Relaxed structures from a DFT study of interstitial Na at the antiphase boundary on (110) in SiC (F-43m)

They can include metastable forms and reference structures, such as a clean host or a free molecule. Learned potentials proposed many of the starting structures, and made any amorphous part.

A guest at one site (C176NaSi176, charge +1), relaxed in r2SCAN:
353
Lattice="6.1609 -8.7129 0 6.1609 8.7129 0 0 0 34.0665" pbc="T T T"
Si 4.523 -6.333 0.566
Si 7.798 -6.333 0.566
C 6.161 -5.184 0.588
Si 4.618 -1.967 0.646
Si 7.703 -1.967 0.646
Si 1.551 -1.992 0.656
Si 10.771 -1.992 0.656
C 3.084 -0.891 0.663
C 6.161 -0.885 0.671
C 9.238 -0.891 0.663
Si 4.638 2.376 0.665
Si 7.683 2.376 0.665
C 3.113 3.488 0.662
C 6.161 3.475 0.675
C 9.209 3.488 0.662
C 6.161 7.796 0.654
Si 6.161 -8.648 2.227
Na 6.161 -6.318 2.22
Si 3.076 -4.15 2.225
Si 9.246 -4.15 2.225
Si 6.161 -4.004 2.222
C 4.597 -3.027 2.208
C 7.724 -3.027 2.208
Si 3.124 0.172 2.224
Si 6.161 0.2 2.224
Si 9.198 0.172 2.224
C 1.618 1.239 2.21
C 10.704 1.238 2.21
C 4.633 1.293 2.208
C 7.689 1.293 2.208
Si 6.161 4.56 2.225
C 4.619 5.65 2.209
C 7.702 5.65 2.209
Si 1.551 -1.991 3.76
Si 4.618 -1.966 3.769
Si 7.704 -1.966 3.769
Si 10.77 -1.991 3.76
C 3.083 -0.892 3.795
C 6.161 -0.887 3.786
C 9.238 -0.892 3.795
Si 4.639 2.377 3.751
Si 7.683 2.377 3.751
C 3.114 3.486 3.797
C 6.161 3.473 3.783
C 9.207 3.486 3.797
C 6.161 7.794 3.806
Si 4.519 -6.335 3.854
Si 7.802 -6.335 3.854
C 6.161 -5.197 3.871
C 4.615 -3.058 5.278
C 7.706 -3.058 5.278
Si 6.161 0.208 5.347
C 1.552 1.273 5.308
C 4.622 1.29 5.265
C 7.699 1.29 5.265
C 10.769 1.273 5.308
Si 6.161 4.563 5.348
C 4.623 5.648 5.275
C 7.699 5.648 5.275
Si 6.161 -8.512 5.355
Si 3.073 -4.137 5.363
Si 6.161 -4.12 5.395
Si 9.249 -4.137 5.363
Si 3.094 0.194 5.36
Si 9.228 0.194 5.36
Si 4.619 -6.337 6.827
Si 7.702 -6.337 6.827
Si 1.539 -1.984 6.805
Si 4.621 -1.983 6.81
Si 7.7 -1.983 6.81
Si 10.782 -1.984 6.805
Si 4.622 2.37 6.799
Si 7.7 2.37 6.799
C 6.161 -5.241 6.946
C 3.083 -0.894 6.934
C 6.161 -0.888 6.925
C 9.239 -0.894 6.934
C 3.082 3.467 6.928
C 6.161 3.465 6.922
C 9.24 3.467 6.928
C 6.161 7.824 6.928
C 6.161 -4.56 8.429
C 3.08 -0.201 8.415
C 6.161 -0.201 8.411
C 9.241 -0.201 8.415
C 3.08 4.156 8.413
C 6.161 4.153 8.409
C 9.241 4.156 8.413
C 6.161 8.511 8.413
Si 4.621 0.891 8.547
Si 7.701 0.891 8.547
Si 4.621 5.246 8.548
Si 7.7 5.246 8.548
Si 4.622 -3.466 8.554
Si 7.699 -3.466 8.554
Si 1.54 0.889 8.559
Si 10.781 0.889 8.559
Si 6.161 -5.66 10.007
Si 3.08 -1.302 9.999
Si 6.161 -1.301 9.997
Si 9.241 -1.302 9.999
Si 3.081 3.054 9.998
Si 6.161 3.054 9.995
Si 9.241 3.054 9.998
Si 6.161 7.41 9.998
C 4.62 -2.382 10.068
C 7.701 -2.382 10.068
C 1.54 1.973 10.072
C 4.62 1.973 10.064
C 7.701 1.973 10.064
C 10.781 1.973 10.072
C 4.621 6.329 10.065
C 7.701 6.329 10.065
C 6.161 -4.561 11.546
C 3.08 -0.205 11.542
C 6.161 -0.204 11.541
C 9.241 -0.205 11.542
C 3.08 4.152 11.541
C 6.161 4.151 11.539
C 9.241 4.152 11.541
C 6.161 8.507 11.542
Si 4.62 -3.475 11.584
Si 7.701 -3.475 11.584
Si 1.54 0.88 11.586
Si 4.62 0.881 11.581
Si 7.701 0.881 11.581
Si 10.781 0.88 11.586
Si 4.621 5.237 11.582
Si 7.701 5.237 11.582
Si 6.161 -5.655 13.099
C 4.621 -2.385 13.109
C 7.701 -2.385 13.109
Si 3.08 -1.299 13.097
Si 6.161 -1.298 13.096
Si 9.241 -1.299 13.097
C 1.54 1.971 13.111
C 4.62 1.971 13.107
C 7.701 1.971 13.107
C 10.782 1.971 13.111
Si 3.08 3.058 13.096
Si 6.161 3.058 13.095
Si 9.241 3.058 13.096
C 4.62 6.327 13.108
C 7.701 6.327 13.108
Si 6.161 7.413 13.096
C 6.161 -4.563 14.635
Si 4.621 -3.474 14.644
Si 7.701 -3.474 14.644
C 3.08 -0.207 14.634
C 6.161 -0.206 14.633
C 9.241 -0.207 14.634
Si 1.54 0.882 14.645
Si 4.62 0.882 14.643
Si 7.701 0.882 14.643
Si 10.781 0.882 14.645
C 3.08 4.15 14.633
C 6.161 4.15 14.633
C 9.241 4.15 14.633
Si 4.62 5.238 14.643
Si 7.701 5.238 14.643
C 6.161 8.506 14.634
Si 6.161 -5.654 16.178
C 4.621 -2.385 16.175
C 7.701 -2.385 16.175
Si 3.08 -1.298 16.177
Si 6.161 -1.297 16.177
Si 9.241 -1.298 16.177
C 1.54 1.971 16.176
C 4.62 1.971 16.175
C 7.701 1.971 16.175
C 10.781 1.971 16.176
Si 3.08 3.059 16.177
Si 6.161 3.059 16.177
Si 9.241 3.059 16.177
C 4.62 6.327 16.175
C 7.701 6.327 16.175
Si 6.161 7.415 16.177
C 6.161 -4.563 17.717
Si 4.621 -3.474 17.711
Si 7.701 -3.474 17.711
C 3.08 -0.207 17.717
C 6.161 -0.206 17.717
C 9.241 -0.207 17.717
Si 1.54 0.882 17.711
Si 4.62 0.882 17.711
Si 7.701 0.882 17.711
Si 10.781 0.882 17.711
C 3.08 4.15 17.717
C 6.161 4.15 17.717
C 9.241 4.15 17.717
Si 4.62 5.238 17.711
Si 7.701 5.238 17.711
C 6.161 8.506 17.717
C 4.62 -2.385 19.242
C 7.701 -2.385 19.242
C 1.54 1.971 19.242
C 4.62 1.971 19.242
C 7.701 1.971 19.242
C 10.781 1.971 19.242
C 4.62 6.327 19.242
C 7.701 6.327 19.242
Si 6.161 -5.655 19.258
Si 3.08 -1.299 19.258
Si 6.161 -1.298 19.258
Si 9.241 -1.299 19.258
Si 3.08 3.058 19.258
Si 6.161 3.058 19.258
Si 9.241 3.058 19.258
Si 6.161 7.414 19.258
C 6.161 -4.561 20.808
Si 4.621 -3.475 20.771
Si 7.701 -3.475 20.771
C 3.08 -0.205 20.808
C 6.161 -0.204 20.808
C 9.241 -0.205 20.808
Si 1.54 0.881 20.771
Si 4.62 0.881 20.772
Si 7.701 0.881 20.772
Si 10.781 0.881 20.771
C 3.08 4.152 20.808
C 6.161 4.152 20.809
C 9.241 4.152 20.808
Si 4.62 5.238 20.772
Si 7.701 5.238 20.772
C 6.161 8.508 20.808
C 4.62 -2.382 22.283
C 7.701 -2.382 22.283
C 1.54 1.974 22.283
C 4.62 1.974 22.284
C 7.701 1.974 22.284
C 10.781 1.974 22.283
C 4.62 6.33 22.284
C 7.701 6.33 22.284
Si 6.161 -5.658 22.355
Si 3.08 -1.302 22.356
Si 6.161 -1.301 22.356
Si 9.241 -1.302 22.356
Si 3.08 3.055 22.356
Si 6.161 3.055 22.356
Si 9.241 3.055 22.356
Si 6.161 7.411 22.356
Si 4.621 -3.465 23.802
Si 7.701 -3.465 23.802
Si 1.54 0.891 23.802
Si 4.62 0.891 23.803
Si 7.701 0.891 23.803
Si 10.781 0.891 23.802
Si 4.62 5.247 23.803
Si 7.701 5.247 23.803
C 6.161 -4.557 23.933
C 3.08 -0.201 23.935
C 6.161 -0.201 23.936
C 9.241 -0.201 23.935
C 3.08 4.155 23.936
C 6.161 4.155 23.937
C 9.241 4.155 23.936
C 6.161 8.512 23.936
C 6.161 -5.245 25.416
C 3.08 -0.889 25.419
C 6.161 -0.888 25.42
C 9.241 -0.889 25.419
C 3.08 3.468 25.42
C 6.161 3.468 25.421
C 9.241 3.468 25.42
C 6.161 7.823 25.419
Si 4.62 -6.338 25.543
Si 7.701 -6.338 25.543
Si 1.54 -1.983 25.546
Si 4.621 -1.982 25.545
Si 7.701 -1.982 25.545
Si 10.781 -1.983 25.546
Si 4.621 2.374 25.547
Si 7.701 2.374 25.547
Si 6.161 -8.502 26.991
Si 3.08 -4.145 26.992
Si 6.161 -4.144 26.987
Si 9.241 -4.145 26.992
Si 3.08 0.211 26.992
Si 6.161 0.212 26.994
Si 9.241 0.211 26.992
Si 6.161 4.568 26.994
C 4.621 -3.064 27.071
C 7.701 -3.064 27.071
C 1.54 1.291 27.068
C 4.62 1.292 27.074
C 7.701 1.292 27.074
C 10.781 1.291 27.068
C 4.621 5.648 27.073
C 7.701 5.648 27.073
C 6.161 -5.242 28.539
C 3.08 -0.886 28.547
C 6.161 -0.885 28.549
C 9.241 -0.886 28.547
C 3.08 3.471 28.548
C 9.241 3.471 28.548
C 6.161 7.826 28.548
Si 4.62 -6.328 28.571
Si 7.701 -6.328 28.571
Si 1.54 -1.972 28.579
Si 4.621 -1.971 28.576
Si 7.701 -1.971 28.576
Si 10.781 -1.972 28.579
Si 4.621 2.385 28.58
Si 7.701 2.385 28.58
C 6.161 3.471 28.551
Si 6.161 -8.505 30.088
Si 3.08 -4.148 30.091
Si 6.161 -4.148 30.078
Si 9.242 -4.148 30.091
C 4.621 -3.062 30.112
C 7.701 -3.062 30.112
Si 3.081 0.208 30.089
Si 6.161 0.208 30.094
Si 9.241 0.208 30.089
C 1.54 1.294 30.105
C 4.62 1.295 30.118
C 7.701 1.295 30.118
C 10.781 1.294 30.105
Si 6.161 4.563 30.096
C 4.621 5.651 30.117
C 7.7 5.651 30.117
Si 4.619 -6.328 31.621
Si 7.702 -6.328 31.621
C 6.161 -5.241 31.622
Si 1.539 -1.973 31.642
Si 4.619 -1.97 31.635
Si 7.703 -1.97 31.635
Si 10.782 -1.973 31.642
C 3.081 -0.886 31.636
C 6.161 -0.883 31.643
C 9.241 -0.886 31.636
Si 4.622 2.381 31.647
Si 7.7 2.381 31.647
C 3.081 3.472 31.642
C 6.161 3.471 31.648
C 9.241 3.472 31.642
C 6.161 7.831 31.642
Si 6.161 -4.123 33.134
Si 6.161 -8.514 33.18
Si 3.073 -4.141 33.17
Si 9.248 -4.141 33.17
C 4.615 -3.054 33.178
C 7.707 -3.054 33.178
Si 3.092 0.192 33.174
Si 6.161 0.203 33.185
Si 9.229 0.192 33.174
C 1.551 1.279 33.156
C 4.622 1.293 33.193
C 7.699 1.293 33.193
C 10.77 1.279 33.156
Si 6.161 4.56 33.185
C 4.622 5.651 33.184
C 7.699 5.651 33.184

A guest at one site (C176NaSi176, charge +1), relaxed in r2SCAN:
353
Lattice="6.1609 -8.7129 0 6.1609 8.7129 0 0 0 34.0665" pbc="T T T"
Si 4.621 -6.326 0.684
Si 7.701 -6.326 0.686
C 6.161 -5.237 0.688
Si 1.54 -1.969 0.685
Si 4.621 -1.969 0.685
Si 7.701 -1.969 0.684
Si 10.782 -1.969 0.684
C 3.081 -0.881 0.69
C 6.161 -0.881 0.688
C 9.242 -0.881 0.687
Si 4.621 2.387 0.686
Si 7.701 2.387 0.684
C 3.081 3.476 0.688
C 6.161 3.476 0.688
C 9.242 3.475 0.688
C 6.161 7.832 0.688
Si 6.161 -8.502 2.232
Si 3.081 -4.146 2.232
Si 6.161 -4.146 2.232
Si 9.241 -4.145 2.232
C 4.621 -3.059 2.213
C 7.701 -3.059 2.213
Si 3.081 0.211 2.233
Si 6.161 0.211 2.232
Si 9.242 0.211 2.231
C 1.54 1.298 2.214
C 4.621 1.298 2.214
C 7.701 1.298 2.213
C 10.782 1.298 2.213
Si 6.161 4.567 2.232
C 4.621 5.654 2.213
C 7.701 5.654 2.213
Si 4.621 -6.326 3.745
Si 7.701 -6.326 3.745
Si 1.54 -1.969 3.745
Si 4.621 -1.969 3.745
Si 7.701 -1.969 3.745
Si 10.782 -1.969 3.745
Si 4.621 2.387 3.745
Si 7.701 2.387 3.745
C 6.161 -5.24 3.78
C 3.081 -0.884 3.78
C 6.161 -0.883 3.78
C 9.242 -0.883 3.779
C 3.081 3.473 3.78
C 6.161 3.473 3.78
C 9.242 3.473 3.78
C 6.161 7.829 3.78
Si 6.161 -8.499 5.33
Si 3.081 -4.143 5.329
Si 6.161 -4.143 5.329
Si 9.241 -4.143 5.33
C 4.621 -3.063 5.255
C 7.701 -3.062 5.255
Si 3.081 0.213 5.33
Si 6.161 0.214 5.33
Si 9.242 0.213 5.329
C 1.54 1.294 5.255
C 4.621 1.294 5.255
C 7.701 1.294 5.255
C 10.782 1.294 5.255
Si 6.161 4.57 5.329
C 4.621 5.651 5.255
C 7.701 5.65 5.255
Si 4.621 -6.337 6.776
Si 7.701 -6.336 6.776
Si 1.54 -1.98 6.776
Si 4.621 -1.98 6.776
Si 7.701 -1.98 6.776
Si 10.782 -1.98 6.776
Si 4.621 2.376 6.776
Si 7.701 2.376 6.776
C 6.161 -5.244 6.907
C 3.081 -0.888 6.906
C 6.161 -0.887 6.907
C 9.241 -0.888 6.907
C 3.081 3.469 6.907
C 6.161 3.469 6.907
C 9.241 3.469 6.907
C 6.161 7.825 6.907
C 6.161 -4.557 8.391
C 3.081 -0.2 8.39
C 6.161 -0.2 8.391
C 9.241 -0.2 8.392
C 3.081 4.157 8.391
C 6.161 4.156 8.391
C 9.241 4.156 8.391
C 6.161 8.513 8.391
Si 4.621 -3.464 8.519
Si 7.701 -3.463 8.519
Si 1.54 0.893 8.518
Si 4.621 0.893 8.518
Si 7.701 0.893 8.519
Si 10.782 0.893 8.519
Si 4.621 5.249 8.519
Si 7.701 5.249 8.519
Si 6.161 -5.657 9.965
C 4.621 -2.382 10.043
C 7.701 -2.381 10.044
Si 3.081 -1.301 9.964
Si 6.161 -1.301 9.966
Si 9.241 -1.301 9.966
C 1.54 1.975 10.042
C 4.621 1.975 10.042
C 7.701 1.975 10.044
C 10.782 1.975 10.044
Si 3.081 3.056 9.965
Si 6.161 3.055 9.965
Si 9.241 3.055 9.966
C 4.621 6.332 10.044
C 7.701 6.331 10.043
Si 6.161 7.412 9.966
C 6.161 -4.561 11.518
Si 4.621 -3.475 11.549
C 3.081 -0.204 11.515
C 6.161 -0.204 11.519
C 9.241 -0.204 11.52
Si 1.54 0.882 11.548
Si 4.621 0.882 11.548
C 3.081 4.153 11.519
C 6.161 4.152 11.518
C 9.241 4.152 11.519
Si 7.701 5.238 11.549
C 6.161 8.509 11.519
Si 7.701 -3.474 11.551
Si 7.701 0.882 11.551
Si 10.782 0.882 11.551
Si 4.621 5.239 11.551
Si 6.161 -5.654 13.063
C 4.621 -2.385 13.084
C 7.701 -2.385 13.086
Si 3.08 -1.299 13.058
Si 6.161 -1.298 13.063
Si 9.241 -1.298 13.065
C 1.54 1.972 13.082
C 4.621 1.972 13.082
C 7.701 1.971 13.087
C 10.782 1.971 13.087
Si 3.08 3.059 13.063
Si 6.161 3.058 13.063
Si 9.241 3.058 13.064
C 4.621 6.328 13.086
C 7.701 6.327 13.084
Si 6.161 7.414 13.063
C 6.161 -4.563 14.61
Si 4.621 -3.475 14.61
Si 7.701 -3.474 14.612
C 3.08 -0.206 14.601
C 6.161 -0.207 14.611
C 9.241 -0.206 14.614
Si 1.54 0.882 14.606
Si 4.621 0.882 14.606
Si 7.701 0.882 14.614
Si 10.781 0.882 14.614
C 9.241 4.149 14.611
C 3.08 4.151 14.611
C 6.161 4.15 14.61
Si 4.621 5.239 14.612
Si 7.701 5.238 14.61
C 6.161 8.506 14.611
Si 6.161 -5.654 16.144
C 4.62 -2.385 16.15
Si 3.08 -1.298 16.131
Si 6.161 -1.298 16.145
C 1.54 1.972 16.145
C 4.621 1.972 16.145
Si 3.08 3.059 16.144
Si 6.161 3.058 16.144
Si 9.241 3.058 16.148
C 7.701 6.327 16.15
Si 6.16 7.415 16.145
C 7.702 -2.385 16.155
Si 9.241 -1.296 16.15
C 7.701 1.97 16.156
C 10.782 1.97 16.156
C 4.62 6.327 16.155
C 6.161 -4.562 17.691
Si 4.623 -3.478 17.675
Si 7.702 -3.475 17.683
C 3.08 -0.207 17.675
C 6.161 -0.207 17.696
C 9.241 -0.206 17.701
Si 1.539 0.88 17.664
Si 4.622 0.88 17.664
Si 7.702 0.883 17.687
Si 10.781 0.883 17.687
C 3.08 4.148 17.698
C 9.241 4.148 17.697
C 6.161 4.151 17.691
Si 4.62 5.238 17.683
Si 7.699 5.235 17.675
C 6.161 8.506 17.696
Si 6.15 -5.643 19.228
C 4.626 -2.395 19.215
C 7.703 -2.386 19.223
Si 3.081 -1.325 19.185
Si 6.167 -1.307 19.225
Si 9.241 -1.296 19.239
C 1.531 1.984 19.198
C 4.63 1.984 19.198
C 7.702 1.971 19.23
C 10.78 1.971 19.23
Si 3.08 3.064 19.235
Si 6.172 3.069 19.228
Si 9.241 3.059 19.237
C 4.619 6.326 19.223
C 7.696 6.318 19.215
Si 6.155 7.406 19.225
Si 4.624 -3.485 20.742
C 3.08 -0.261 20.71
Si 1.453 0.887 20.679
Si 4.708 0.887 20.679
Si 7.698 5.228 20.742
C 6.159 -4.558 20.79
Si 7.693 -3.461 20.755
C 6.189 -0.219 20.792
C 9.241 -0.207 20.803
Si 7.717 0.888 20.764
Si 10.766 0.888 20.764
C 9.241 4.15 20.798
C 3.08 4.177 20.785
C 6.163 4.155 20.79
Si 4.629 5.252 20.755
C 6.133 8.494 20.792
C 4.646 -2.422 22.282
C 7.702 -2.384 22.283
Si 3.08 -1.458 22.346
C 1.468 2.022 22.3
C 4.693 2.022 22.3
C 7.712 1.975 22.287
C 10.771 1.975 22.287
C 4.62 6.329 22.283
C 7.676 6.291 22.282
Si 6.121 -5.624 22.362
Si 6.169 -1.304 22.358
Si 9.241 -1.297 22.36
Na 3.08 0.833 22.374
Si 6.201 3.089 22.362
Si 9.241 3.061 22.359
Si 3.081 3.189 22.369
Si 6.153 7.409 22.358
Si 4.621 -3.465 23.838
Si 7.688 -3.439 23.828
Si 7.721 0.9 23.821
Si 10.762 0.9 23.821
Si 7.701 5.248 23.837
Si 4.634 5.274 23.829
C 9.241 -0.202 23.948
Si 1.409 0.914 23.935
Si 4.752 0.914 23.935
C 9.241 4.157 23.948
C 6.156 -4.545 23.961
C 6.205 -0.226 23.958
C 3.081 4.199 23.97
C 6.166 4.168 23.961
C 6.117 8.487 23.958
C 3.081 -0.216 24.076
C 9.241 -0.884 25.439
C 3.081 3.469 25.432
C 9.241 3.473 25.44
C 6.15 -5.222 25.454
C 3.08 -0.898 25.496
C 6.165 -0.892 25.454
C 6.172 3.491 25.454
C 6.157 7.82 25.454
Si 4.619 -6.331 25.577
Si 7.682 -6.304 25.618
Si 1.54 -1.984 25.593
Si 4.621 -1.984 25.594
Si 7.703 -1.977 25.585
Si 10.78 -1.977 25.585
Si 4.64 2.409 25.618
Si 7.703 2.382 25.577
Si 6.159 -8.495 27.037
Si 3.081 -4.142 27.033
Si 6.157 -4.135 27.04
Si 9.241 -4.141 27.038
Si 6.163 0.217 27.037
Si 9.241 0.217 27.027
Si 6.165 4.578 27.04
C 4.62 -3.06 27.109
C 7.704 -3.062 27.1
Si 3.081 0.217 27.059
C 1.541 1.301 27.114
C 4.621 1.301 27.114
C 7.702 1.299 27.095
C 10.781 1.299 27.095
C 4.618 5.651 27.1
C 7.702 5.653 27.109
Si 4.62 -6.324 28.617
Si 7.701 -6.322 28.631
C 6.161 -5.238 28.579
Si 1.541 -1.966 28.625
Si 4.62 -1.966 28.625
Si 7.703 -1.967 28.618
Si 10.78 -1.967 28.618
C 3.081 -0.879 28.593
C 6.161 -0.881 28.577
C 9.241 -0.88 28.573
Si 4.621 2.391 28.631
Si 7.702 2.389 28.617
C 3.081 3.475 28.58
C 6.161 3.475 28.579
C 9.241 3.474 28.576
C 6.161 7.831 28.577
Si 6.161 -8.501 30.136
Si 3.081 -4.145 30.134
Si 6.161 -4.144 30.136
Si 9.242 -4.142 30.136
C 4.621 -3.057 30.147
C 7.701 -3.056 30.144
Si 3.081 0.213 30.145
Si 6.162 0.212 30.136
Si 9.242 0.213 30.132
C 7.701 1.299 30.143
C 10.782 1.299 30.143
Si 6.162 4.569 30.136
C 4.621 5.657 30.144
C 7.701 5.656 30.147
C 1.54 1.299 30.151
C 4.621 1.299 30.151
Si 4.621 -6.325 31.681
Si 7.701 -6.324 31.686
C 6.161 -5.236 31.671
Si 1.54 -1.969 31.685
Si 4.621 -1.969 31.685
Si 7.701 -1.968 31.682
Si 10.782 -1.968 31.682
C 3.081 -0.88 31.677
C 6.161 -0.88 31.671
C 9.242 -0.88 31.668
Si 4.621 2.389 31.686
Si 7.701 2.388 31.681
C 3.081 3.477 31.671
C 6.161 3.477 31.671
C 9.242 3.476 31.67
C 6.161 7.833 31.671
Si 6.161 -8.502 33.217
Si 3.081 -4.146 33.217
Si 6.161 -4.146 33.217
Si 9.242 -4.145 33.217
C 4.621 -3.058 33.213
C 7.701 -3.058 33.212
Si 3.081 0.211 33.221
Si 6.161 0.211 33.217
Si 9.242 0.211 33.216
C 1.54 1.299 33.215
C 4.621 1.299 33.215
C 7.701 1.298 33.211
C 10.782 1.298 33.211
Si 6.161 4.567 33.217
C 4.621 5.655 33.212
C 7.701 5.654 33.213
